Relaxed structures from a DFT study of one Cr atom on free-standing graphene with a Stone-Wales defect

They can include metastable forms and reference structures, such as a clean host or a free molecule. Learned potentials proposed many of the starting structures, and made any amorphous part.

A slab (C72Cr, net moment 2 μB), relaxed in r2SCAN+rVV10:
73
Lattice="14.7285 0 0 -7.3642 12.7552 0 0 0 14" pbc="T T F"
C 6.643 10.091 5.984
C 5.415 10.8 5.985
C 6.706 8.72 6.116
C 4.196 10.168 6.116
C 7.742 10.955 6.071
C 5.614 12.184 6.071
C 7.085 12.274 6.105
C 5.478 8.058 6.247
C 4.238 8.774 6.247
C 11.798 0.284 6.313
C 7.966 8.103 6.26
C 9.144 8.904 6.33
C -5.655 10.361 6.313
C 3.032 10.952 6.261
C 3.137 12.373 6.331
C 8.002 6.696 6.419
C 1.796 10.279 6.419
C 9.263 0.339 6.487
C 11.817 1.71 6.547
C 6.777 5.997 6.527
C 9.24 6.001 6.52
C 5.525 6.687 6.496
C 10.437 6.75 6.549
C 3.026 8.13 6.496
C -4.34 8.193 6.487
C 1.803 8.868 6.527
C 0.575 11.004 6.52
C -4.431 11.09 6.546
C 0.625 12.415 6.549
C 9.293 1.75 6.566
C 10.557 2.432 6.58
C 8.041 3.881 6.649
C 10.516 3.865 6.633
C 9.273 4.58 6.595
C -3.134 8.925 6.565
C -0.661 8.906 6.649
C -0.672 10.322 6.594
C -3.174 10.36 6.58
C -1.913 11.041 6.632
C 6.754 0.374 6.682
C 8.052 2.466 6.663
C 6.805 4.595 6.69
C 11.724 4.596 6.718
C -3.056 6.038 6.682
C 4.309 6.036 6.745
C 3.07 6.751 6.745
C -1.892 8.207 6.662
C 0.575 8.191 6.69
C -1.884 12.452 6.717
C 6.803 1.785 6.75
C 13.052 2.431 6.793
C -1.858 6.785 6.75
C -4.423 12.521 6.792
C 4.241 0.418 6.865
C 0.308 0.535 6.85
C 5.584 2.504 6.909
C -1.76 3.883 6.866
C 5.578 3.917 6.876
C -0.625 6.089 6.909
C 0.601 6.79 6.876
C 1.77 0.612 7
C -0.358 1.839 7
C 4.343 1.829 7.031
C -0.59 4.676 7.032
C 4.352 4.652 6.965
C 1.851 6.096 6.965
C 3.173 2.598 7.237
C 0.661 4.048 7.237
C 3.138 4.001 7.191
C 1.894 4.719 7.191
C 1.951 1.961 7.276
C 0.721 2.672 7.276
Cr 6.726 11.653 8.016

A slab (C72Cr, net moment 2 μB), relaxed in r2SCAN+rVV10:
73
Lattice="14.7285 0 0 -7.3642 12.7552 0 0 0 14" pbc="T T F"
C 6.642 10.074 5.881
C 5.415 10.775 5.872
C 5.471 8.036 6.047
C 6.703 8.703 5.959
C 4.229 8.753 6.045
C 4.195 10.155 5.953
C 5.614 12.141 6.111
C 7.96 8.089 6.165
C 3.024 10.935 6.156
C 7.72 10.915 6.154
C 11.79 0.254 6.328
C 5.52 6.669 6.318
C 7.998 6.682 6.313
C 3.019 8.113 6.317
C 9.134 8.889 6.297
C -5.68 10.344 6.344
C 1.787 10.264 6.306
C 7.06 12.201 6.306
C 3.12 12.346 6.294
C 6.772 5.981 6.388
C 1.794 8.853 6.385
C 0.568 10.989 6.448
C 9.254 0.32 6.45
C 9.288 1.735 6.537
C 11.811 1.7 6.541
C 9.268 4.569 6.536
C 9.234 5.991 6.453
C 10.43 6.74 6.506
C -4.35 8.181 6.456
C -3.144 8.914 6.545
C -0.681 10.31 6.536
C 0.617 12.4 6.501
C 6.748 0.361 6.646
C 10.546 2.423 6.562
C 8.048 2.453 6.614
C 8.038 3.869 6.577
C 10.511 3.855 6.601
C 6.801 4.583 6.583
C 4.307 6.023 6.59
C 3.067 6.739 6.59
C -1.901 8.198 6.621
C 0.57 8.18 6.584
C -0.669 8.895 6.581
C -3.187 10.349 6.573
C -1.923 11.029 6.604
C -4.447 11.077 6.569
C 6.8 1.771 6.702
C 11.718 4.59 6.695
C -3.062 6.03 6.651
C -1.865 6.777 6.709
C -1.89 12.44 6.693
C 4.239 0.409 6.849
C 0.341 0.558 6.769
C 13.046 2.433 6.771
C 5.583 2.496 6.849
C -1.765 3.886 6.85
C 5.576 3.909 6.781
C 0.599 6.783 6.785
C -4.427 12.511 6.791
C 4.355 4.649 6.858
C -0.628 6.083 6.855
C 1.853 6.092 6.859
C 1.778 0.621 6.969
C -0.334 1.839 6.959
C 4.345 1.824 6.992
C -0.59 4.676 6.996
C 3.145 4.006 7.125
C 1.903 4.723 7.126
C 3.183 2.605 7.2
C 0.67 4.052 7.204
C 1.963 1.973 7.251
C 0.742 2.684 7.262
Cr 13.223 0.325 8.128

A slab (C72Cr, net moment 4 μB), relaxed in r2SCAN+rVV10:
73
Lattice="14.7285 0 0 -7.3642 12.7552 0 0 0 14" pbc="T T F"
C 6.615 10.086 5.408
C 5.384 10.797 5.408
C 5.444 8.045 5.53
C 6.676 8.715 5.462
C 4.202 8.762 5.53
C 4.166 10.164 5.462
C 7.932 8.093 5.659
C 3 10.941 5.659
C 7.693 10.924 5.667
C 5.57 12.149 5.667
C 5.49 6.673 5.776
C 7.969 6.683 5.791
C 2.991 8.116 5.776
C 9.105 8.889 5.797
C 1.76 10.267 5.791
C 7.017 12.205 5.844
C 3.103 12.355 5.798
C 9.229 0.322 5.945
C 11.77 0.253 5.853
C 6.742 5.982 5.85
C 9.204 5.988 5.932
C -4.379 8.179 5.944
C 1.766 8.855 5.85
C -5.71 10.345 5.853
C 0.541 10.99 5.932
C 9.26 1.734 6.029
C 8.007 3.868 6.047
C 6.77 4.582 6.036
C 9.238 4.566 6.015
C 4.274 6.023 6.021
C 3.035 6.738 6.021
C 10.401 6.738 5.988
C 0.54 8.179 6.036
C -3.172 8.911 6.028
C -0.697 8.894 6.046
C -0.709 10.309 6.015
C 0.591 12.401 5.988
C 6.721 0.36 6.124
C 11.781 1.687 6.074
C 10.522 2.415 6.064
C 8.019 2.452 6.089
C 10.481 3.849 6.09
C -3.092 6.025 6.124
C -1.93 8.196 6.089
C -3.213 10.345 6.064
C -1.95 11.027 6.09
C -4.473 11.071 6.073
C 6.77 1.771 6.17
C 5.543 3.906 6.216
C 11.686 4.583 6.174
C -1.895 6.774 6.17
C 0.568 6.779 6.216
C -1.917 12.438 6.174
C 4.21 0.405 6.327
C 13.008 2.419 6.296
C 5.551 2.495 6.297
C -1.798 3.874 6.327
C 4.319 4.645 6.274
C -0.658 6.08 6.297
C 1.82 6.089 6.274
C -4.452 12.5 6.295
C 0.277 0.529 6.353
C 4.312 1.822 6.441
C -0.622 4.671 6.441
C 1.744 0.603 6.499
C -0.393 1.836 6.5
C 3.109 4.001 6.527
C 1.867 4.718 6.527
C 3.148 2.603 6.62
C 0.637 4.053 6.621
C 1.929 1.971 6.696
C 0.699 2.681 6.697
Cr 0.352 0.68 8.592

A slab (C72Cr), relaxed in r2SCAN+rVV10:
73
Lattice="14.7285 0 0 -7.3642 12.7552 0 0 0 14" pbc="T T F"
C 1.854 6.027 5.916
C 4.316 6.011 5.907
C 3.084 6.723 5.876
C 3.072 8.136 5.919
C 1.87 4.623 6.02
C 4.325 4.596 5.974
C 0.619 6.733 5.976
C 5.546 6.711 5.977
C 0.612 8.15 5.994
C 4.295 8.824 6.026
C 1.842 8.852 5.979
C 3.098 3.904 6.054
C 5.555 3.884 6.058
C 6.786 4.586 6.088
C -0.606 6.03 6.104
C 6.778 6.002 6.06
C 5.532 8.12 6.061
C -0.614 8.857 6.115
C 1.839 10.264 6.108
C 6.785 1.762 6.221
C 5.558 2.473 6.159
C 0.65 3.947 6.24
C 8.012 3.878 6.212
C -3.052 6.013 6.243
C 9.231 5.998 6.222
C -1.835 6.735 6.168
C 8.001 6.705 6.162
C -1.842 8.153 6.184
C 4.27 10.218 6.249
C -0.618 10.273 6.184
C 0.614 10.976 6.17
C 0.63 12.391 6.244
C 6.772 0.347 6.251
C 4.327 1.775 6.264
C 3.106 2.501 6.26
C 8.02 2.462 6.268
C -0.596 4.624 6.255
C 9.241 4.579 6.268
C 10.449 6.717 6.251
C -4.286 8.135 6.317
C 7.99 8.12 6.269
C 6.75 8.814 6.268
C -3.068 8.858 6.315
C -1.842 10.982 6.315
C 3.061 10.958 6.261
C -1.824 12.399 6.316
C 9.225 0.338 6.355
C 4.325 0.363 6.407
C 9.246 1.751 6.403
C 10.47 3.872 6.402
C 11.684 4.597 6.353
C 9.212 8.828 6.409
C -3.079 10.28 6.416
C 10.489 2.447 6.543
C -1.813 3.906 6.453
C 3.075 12.371 6.458
C 1.901 1.838 6.594
C 0.687 2.609 6.639
C -5.538 10.236 6.644
C 6.721 10.189 6.605
C -4.301 10.986 6.612
C -4.27 12.433 6.643
C 5.446 10.854 6.653
C 11.643 0.283 6.84
C 11.708 1.743 6.825
C 12.939 2.53 6.832
C 1.936 0.461 6.869
C 7.933 10.847 6.874
C -0.487 2.034 7.139
C 5.355 12.157 7.157
C -0.273 0.909 7.931
C 6.436 12.533 7.954
Cr -6.418 12.21 8.124

A slab (C72Cr), relaxed in r2SCAN+rVV10:
73
Lattice="14.7285 0 0 -7.3642 12.7552 0 0 0 14" pbc="T T F"
C 4.319 6.009 5.941
C 3.088 6.719 5.914
C 3.075 8.132 5.942
C 1.875 4.621 6.048
C 4.334 4.6 6.008
C 1.859 6.024 5.957
C 0.625 6.73 6.007
C 5.547 6.7 5.994
C 0.617 8.146 6.006
C 1.847 8.848 5.995
C 4.299 8.82 6.02
C 3.11 3.914 6.085
C 5.562 3.884 6.081
C 6.792 4.582 6.105
C -0.6 6.027 6.133
C 6.782 5.995 6.07
C 8.006 6.696 6.143
C -1.838 8.149 6.146
C 5.529 8.104 6.056
C -0.609 8.854 6.091
C -0.612 10.271 6.143
C 1.844 10.26 6.115
C 6.776 0.344 6.227
C 4.338 1.777 6.227
C 6.793 1.76 6.213
C 3.131 2.516 6.247
C 5.568 2.473 6.159
C 0.653 3.939 6.247
C 8.017 3.874 6.215
C -3.048 6.011 6.236
C 9.236 5.992 6.206
C -1.83 6.732 6.168
C 10.454 6.714 6.222
C -4.284 8.133 6.236
C 7.994 8.11 6.202
C 6.75 8.787 6.213
C -3.067 8.856 6.215
C 4.278 10.22 6.214
C -1.839 10.983 6.218
C 0.618 10.973 6.159
C -1.821 12.397 6.245
C 0.634 12.388 6.23
C 9.227 0.335 6.343
C 4.322 0.358 6.3
C 8.024 2.459 6.265
C -0.589 4.622 6.285
C 9.246 4.575 6.263
C 9.214 8.834 6.281
C -3.079 10.281 6.254
C -4.305 10.989 6.338
C 3.066 10.954 6.26
Cr -7.291 12.718 6.309
C 9.25 1.748 6.388
C 10.475 3.869 6.391
C 11.687 4.596 6.353
C 6.735 10.175 6.428
C -5.537 10.253 6.365
C 7.94 10.89 6.433
C -4.283 12.423 6.381
C 3.078 12.37 6.445
C 1.906 0.434 6.459
C 1.921 1.835 6.465
C 10.491 2.445 6.518
C -1.81 3.903 6.463
C 0.697 2.584 6.587
C 5.474 10.859 6.552
C 11.647 0.286 6.784
C 11.713 1.739 6.774
C 12.938 2.523 6.799
C -0.484 2 7.125
C 5.389 12.169 7.101
C -0.387 0.966 8.086
C 6.327 12.589 8.073

A slab (C72Cr, net moment 4 μB), relaxed in r2SCAN+rVV10:
73
Lattice="14.7285 0 0 -7.3642 12.7552 0 0 0 14" pbc="T T F"
C 1.845 0.354 5.811
C 4.296 0.354 5.8
C 6.75 0.354 5.797
C 9.202 0.354 5.8
C 11.654 0.354 5.811
C -0.614 1.78 5.825
C 1.843 1.773 5.81
C 4.296 1.771 5.8
C 6.75 1.771 5.797
C 9.203 1.771 5.8
C 11.656 1.773 5.81
C 0.615 2.484 5.811
C 3.068 2.48 5.803
C 5.522 2.48 5.797
C 7.977 2.48 5.797
C 10.431 2.481 5.803
C 12.884 2.484 5.811
C -1.843 3.9 5.803
C 0.613 3.9 5.804
C 3.068 3.898 5.8
C 5.522 3.897 5.797
C 7.977 3.897 5.797
C 10.431 3.898 5.8
C -0.615 4.608 5.803
C 1.841 4.607 5.8
C 4.295 4.606 5.798
C 6.749 4.606 5.797
C 9.204 4.606 5.797
C 11.658 4.607 5.799
C -3.069 6.024 5.797
C -0.615 6.024 5.799
C 1.84 6.024 5.798
C 4.295 6.023 5.797
C 6.75 6.023 5.797
C 9.205 6.023 5.797
C -1.842 6.732 5.797
C 0.613 6.732 5.798
C 3.067 6.732 5.797
C 5.522 6.732 5.798
C 7.977 6.732 5.797
C 10.431 6.732 5.797
C -4.296 8.148 5.797
C -1.842 8.149 5.797
C 0.613 8.149 5.797
C 3.067 8.148 5.798
C 5.522 8.148 5.8
C 7.978 8.148 5.8
C -3.069 8.857 5.797
C -0.615 8.858 5.797
C 1.839 8.857 5.798
C 4.294 8.856 5.8
C 6.749 8.857 5.803
C 9.205 8.856 5.799
C -5.522 10.273 5.803
C -3.068 10.274 5.799
C -0.615 10.275 5.797
C 1.839 10.274 5.799
C 4.293 10.273 5.804
C 6.75 10.272 5.81
C -4.295 10.983 5.802
C -1.842 10.983 5.797
C 0.612 10.983 5.798
C 3.066 10.983 5.803
C 5.519 10.979 5.811
C 7.979 10.98 5.81
C -6.744 12.396 5.824
C -4.294 12.4 5.803
C -1.841 12.4 5.798
C 0.612 12.401 5.798
C 3.065 12.4 5.803
C 5.515 12.396 5.825
C 14.114 0.354 5.853
Cr 14.082 0.357 8.203

A slab (C72Cr), relaxed in r2SCAN+rVV10:
73
Lattice="14.7285 0 0 -7.3642 12.7552 0 0 0 14" pbc="T T F"
C -1.844 6.733 5.943
C -1.842 8.15 5.925
C -0.614 8.857 5.922
C -0.615 10.274 5.925
C 0.611 10.985 5.943
C 6.737 0.358 5.972
C 9.178 0.359 6.022
C 6.737 1.775 6.008
C 9.188 1.781 6.043
C 7.963 2.489 6.008
C 7.965 3.904 6.022
C 10.416 3.907 6.043
C 9.19 4.614 6.008
C 11.642 4.627 6.021
C -3.079 6.036 5.958
C -0.615 6.023 5.993
C 9.195 6.033 6.008
C 0.614 6.732 5.991
C 10.422 6.74 5.973
C 0.615 8.148 5.951
C -4.3 8.153 6.004
C -3.068 8.857 5.971
C 1.84 8.857 5.992
C -3.064 10.272 6.031
C 1.84 10.275 5.994
C -1.841 10.983 5.971
C -1.847 12.401 6.003
C 0.597 12.402 5.958
C 4.299 0.354 6.133
C 5.51 2.482 6.078
C 10.411 2.492 6.117
C -1.864 3.938 6.125
C 5.513 3.901 6.086
C -0.618 4.612 6.104
C 1.839 4.605 6.146
C 4.287 4.605 6.112
C 6.737 4.613 6.054
C 1.839 6.023 6.053
C 4.291 6.025 6.09
C 6.742 6.029 6.086
C 3.065 6.733 6.062
C 5.518 6.739 6.112
C 7.969 6.741 6.079
C 3.067 8.15 6.054
C 4.295 8.859 6.147
C 9.207 8.854 6.134
C 3.061 10.983 6.105
C 3.022 12.399 6.126
C 4.29 1.77 6.179
C 0.615 3.894 6.213
C 3.06 3.892 6.186
C 5.523 8.158 6.187
C 7.976 8.154 6.18
C 4.299 10.275 6.215
C -4.278 10.973 6.215
C 11.596 0.346 6.336
C 11.639 1.783 6.273
C 3.058 2.471 6.304
C 12.862 2.539 6.336
C 6.752 8.871 6.305
C -5.502 10.258 6.303
C -4.271 12.39 6.303
C 0.621 2.495 6.489
C 5.513 10.969 6.491
C 1.851 1.762 6.557
C 6.763 10.27 6.558
C 1.918 0.322 6.683
C -0.655 1.926 6.706
C 8.044 10.933 6.684
C 5.368 12.358 6.707
C -6.516 12.265 7.158
Cr 13.269 0.842 7.912
C 14.671 0.032 8.078

A slab (C72Cr, net moment 2 μB), relaxed in r2SCAN+rVV10:
73
Lattice="14.7285 0 0 -7.3642 12.7552 0 0 0 14" pbc="T T F"
Cr 13.23 0.322 5.884
C 1.955 1.974 6.738
C 0.734 2.684 6.729
C 3.176 2.606 6.766
C 3.139 4.009 6.817
C 0.662 4.053 6.763
C 1.895 4.726 6.817
C 1.771 0.626 7.041
C 4.338 1.827 6.979
C -0.597 4.679 6.975
C 4.233 0.413 7.139
C -0.339 1.844 7.052
C 5.577 2.499 7.111
C -1.77 3.89 7.138
C 4.35 4.654 7.071
C -0.634 6.087 7.105
C 1.847 6.098 7.072
C 13.04 2.438 7.231
C 5.572 3.913 7.161
C 0.593 6.788 7.158
C -4.433 12.516 7.212
C 6.742 0.365 7.335
C 0.337 0.565 7.255
C 6.794 1.776 7.269
C 11.713 4.594 7.29
C -3.067 6.035 7.329
C 4.302 6.03 7.331
C 3.062 6.746 7.331
C -1.871 6.781 7.262
C -1.896 12.445 7.292
C 9.282 1.739 7.449
C 10.541 2.427 7.43
C 8.043 2.457 7.359
C 8.032 3.873 7.386
C 10.505 3.859 7.384
C 6.796 4.588 7.363
C 9.262 4.573 7.437
C -1.907 8.203 7.352
C 0.564 8.185 7.363
C -3.149 8.919 7.44
C -0.675 8.9 7.384
C -0.687 10.314 7.437
C -3.192 10.353 7.419
C -1.929 11.034 7.381
C -4.452 11.082 7.434
C 9.248 0.325 7.536
C 11.805 1.705 7.461
C 9.228 5.995 7.519
C 10.425 6.745 7.474
C -4.355 8.185 7.529
C 0.562 10.994 7.525
C 0.611 12.405 7.48
C 6.766 5.986 7.554
C 5.514 6.675 7.611
C 7.991 6.686 7.647
C 3.015 8.118 7.614
C 1.789 8.857 7.559
C 11.783 0.258 7.675
C 9.128 8.893 7.691
C -5.686 10.348 7.658
C 1.781 10.268 7.657
C 7.056 12.208 7.717
C 3.114 12.351 7.696
C 7.954 8.093 7.806
C 3.017 10.938 7.817
C 5.464 8.04 7.895
C 4.223 8.756 7.898
C 7.714 10.919 7.854
C 5.607 12.145 7.897
C 6.695 8.705 8.006
C 4.188 10.156 8.014
C 6.633 10.075 8.106
C 5.406 10.775 8.116

A slab (C72Cr), relaxed in r2SCAN+rVV10:
73
Lattice="14.7285 0 0 -7.3642 12.7552 0 0 0 14" pbc="T T F"
Cr 13.781 0.549 5.877
C 0.931 0.228 6.031
C 7.638 11.855 6.085
C 2.012 0.606 6.83
C 7.852 10.731 6.876
C -0.568 1.913 7.123
C 5.429 12.3 7.136
C -5.574 10.232 7.174
C -4.343 11.018 7.174
C -4.278 12.479 7.154
C 1.919 1.907 7.337
C 11.635 0.328 7.358
C 11.665 1.775 7.388
C 12.903 2.525 7.354
C 0.644 2.572 7.388
C 6.679 10.154 7.374
C 5.464 10.924 7.416
C 4.29 0.39 7.537
C -3.124 10.314 7.454
C 10.443 2.481 7.582
C -1.847 3.933 7.588
C -4.319 8.164 7.646
C -3.105 8.89 7.595
C 9.178 8.856 7.55
C -1.881 11.01 7.592
C -1.861 12.424 7.641
C 3.039 12.398 7.593
C 9.188 0.362 7.681
C 4.304 1.804 7.733
C 9.206 1.779 7.682
C 3.095 2.544 7.744
C 0.615 3.947 7.726
C 10.433 3.903 7.682
C -0.625 4.641 7.727
C 11.651 4.627 7.68
C -3.084 6.044 7.745
C 7.961 8.138 7.749
C -1.876 8.183 7.727
C -0.655 10.299 7.727
C 4.259 10.26 7.745
C 3.038 10.987 7.737
C 0.592 12.414 7.746
C 6.734 0.37 7.752
C 6.751 1.785 7.826
C 7.982 2.488 7.812
C 9.207 4.608 7.813
C 9.2 6.026 7.83
C -0.636 6.056 7.833
C 10.417 6.748 7.754
C -1.866 6.763 7.774
C 6.714 8.815 7.768
C -0.647 8.883 7.783
C 1.807 10.288 7.839
C 0.579 10.999 7.776
C 5.526 2.497 7.888
C 7.978 3.904 7.882
C 1.833 4.641 7.934
C 7.971 6.731 7.896
C 0.587 6.759 7.936
C 0.579 8.175 7.908
C 1.809 8.877 7.94
C 3.07 3.937 7.969
C 5.522 3.909 8.018
C 6.753 4.612 8.004
C 1.819 6.05 8.019
C 6.746 6.028 8.023
C 5.495 8.138 7.985
C 3.039 8.164 8.026
C 4.267 8.858 7.95
C 4.293 4.625 8.078
C 4.281 6.038 8.123
C 3.049 6.749 8.091
C 5.51 6.734 8.085
